Relaxed surfaces of Ba3V4O13 (C2/c)

Miller indices refer to the conventional cell with roughly a = 16.1 Å, b = 8.9 Å, c = 10.2 Å, beta = 114.4°. A slab's termination, or an adsorbate's site, needn't be the most stable one. Unless it was free, the lattice is the bulk crystal's, which may come from another functional.

A (301) slab (24 Ba, 104 O and 32 V atoms), relaxed in r2SCAN with the first 80 atoms held:
160
Lattice="8.8784 0 0 0 39.5019 0 0 0 24.3097" pbc="T T F"
O 7.269 12.609 9.282
O 6.048 32.36 9.282
O 7.654 4.755 9.355
O 5.846 19.534 9.386
O 5.664 24.506 9.355
O 7.471 39.285 9.386
V 4.644 2.507 9.74
O 0.948 13.724 9.651
V 8.673 22.258 9.74
O 3.491 33.475 9.651
Ba 2.918 9.825 9.756
O 3.587 12.544 9.826
Ba 1.521 29.576 9.756
O 0.852 32.295 9.826
O 0.429 11.007 9.855
V 2.726 13.991 9.868
O 0.685 17.378 9.943
Ba 3.551 17.378 9.943
O 4.011 30.758 9.855
V 1.713 33.742 9.868
Ba 0.888 37.129 9.943
O 3.754 37.129 9.943
V 1.713 1.014 10.018
O 4.011 3.998 10.031
V 2.726 20.765 10.018
O 0.429 23.749 10.031
O 0.852 2.461 10.06
Ba 1.521 5.18 10.13
V 8.673 12.498 10.146
O 3.587 22.212 10.06
Ba 2.918 24.931 10.13
V 4.644 32.249 10.146
O 3.491 1.281 10.235
O 0.948 21.032 10.235
O 5.664 10.25 10.53
O 5.846 15.222 10.5
O 7.654 30.001 10.53
O 7.471 34.973 10.5
O 6.048 2.396 10.604
O 7.269 22.147 10.604
O 1.609 7.863 11.206
O 2.83 27.614 11.206
O 1.225 0.009 11.28
O 3.032 14.788 11.311
O 3.215 19.76 11.28
O 1.407 34.539 11.311
O 7.931 8.978 11.576
O 5.387 28.729 11.576
Ba 5.96 5.079 11.681
V 0.205 17.512 11.664
Ba 7.357 24.83 11.681
V 4.234 37.263 11.664
O 8.45 6.261 11.779
O 5.292 7.798 11.751
V 6.152 9.245 11.793
O 4.868 26.012 11.779
O 8.026 27.549 11.751
V 7.165 28.996 11.793
Ba 5.327 12.632 11.868
O 8.193 12.632 11.868
V 6.152 16.019 11.943
O 5.125 32.383 11.868
Ba 7.99 32.383 11.868
V 7.165 35.77 11.943
O 5.292 17.466 11.984
O 8.45 19.003 11.956
O 8.026 37.217 11.984
O 4.868 38.754 11.956
Ba 7.357 0.434 12.054
V 0.205 7.752 12.071
Ba 5.96 20.185 12.054
V 4.234 27.503 12.071
O 7.931 16.286 12.16
O 5.387 36.037 12.16
O 3.032 10.476 12.424
O 1.407 30.227 12.424
O 3.215 5.504 12.455
O 1.609 17.401 12.529
O 1.225 25.255 12.455
O 2.83 37.152 12.529
O 7.937 4.875 6.735
O 5.769 19.743 6.739
O 5.388 24.63 6.734
O 7.549 39.494 6.739
O 1.632 17.234 7.388
O 2.807 36.985 7.388
V 4.349 7.281 7.56
V 0.091 27.037 7.562
O 4.847 8.842 7.686
O 8.474 28.599 7.685
O 8.004 18.461 7.773
O 5.313 38.211 7.773
O 5.568 6.161 7.864
O 8.346 15.689 7.876
V 6.227 18.713 7.937
O 7.748 25.922 7.875
O 4.971 35.439 7.876
V 7.091 38.464 7.938
V 7.428 5.745 8.018
Ba 5.969 14.791 8.012
O 5.371 17.238 7.951
V 5.889 25.5 8.02
Ba 7.348 34.543 8.012
O 7.946 36.989 7.951
Ba 7.735 2.185 8.127
O 5.115 2.404 8.15
Ba 5.583 21.936 8.127
O 8.202 22.155 8.15
O 8.264 7.209 8.208
V 0.227 17.142 8.171
O 5.049 26.96 8.211
V 4.212 36.893 8.171
O 3.005 7.088 8.456
O 1.435 26.843 8.456
O 1.376 0.233 8.633
O 3.064 19.984 8.632
O 3.331 14.965 8.663
O 1.108 34.716 8.663
Ba 7.438 9.603 8.811
Ba 5.879 29.354 8.811
Ba 2.999 0.657 12.999
Ba 1.44 20.407 12.999
O 5.548 15.045 13.147
O 7.77 34.796 13.147
O 5.815 10.026 13.178
O 7.503 29.777 13.178
O 7.445 3.169 13.354
O 5.871 22.92 13.353
O 3.828 3.05 13.601
V 8.651 12.868 13.639
O 0.609 22.801 13.599
V 4.666 32.619 13.64
O 0.676 7.855 13.661
Ba 3.296 8.073 13.684
O 3.763 27.606 13.661
Ba 1.143 27.824 13.684
V 2.99 4.513 13.792
Ba 2.91 15.218 13.799
V 1.447 24.263 13.792
Ba 1.529 34.969 13.799
O 1.13 4.095 13.944
V 2.652 11.297 13.873
O 3.508 12.772 13.86
O 0.532 14.321 13.934
O 3.306 23.843 13.945
V 1.787 31.048 13.873
O 0.931 32.523 13.86
O 3.906 34.072 13.935
O 0.874 11.55 14.037
O 3.565 31.3 14.037
O 0.408 1.416 14.126
O 4.032 21.164 14.127
V 8.788 2.976 14.25
V 4.528 22.726 14.251
O 7.247 12.776 14.422
O 6.07 32.527 14.423
O 3.497 5.383 15.076
O 3.11 10.267 15.071
O 0.94 25.133 15.076
O 1.329 30.018 15.072
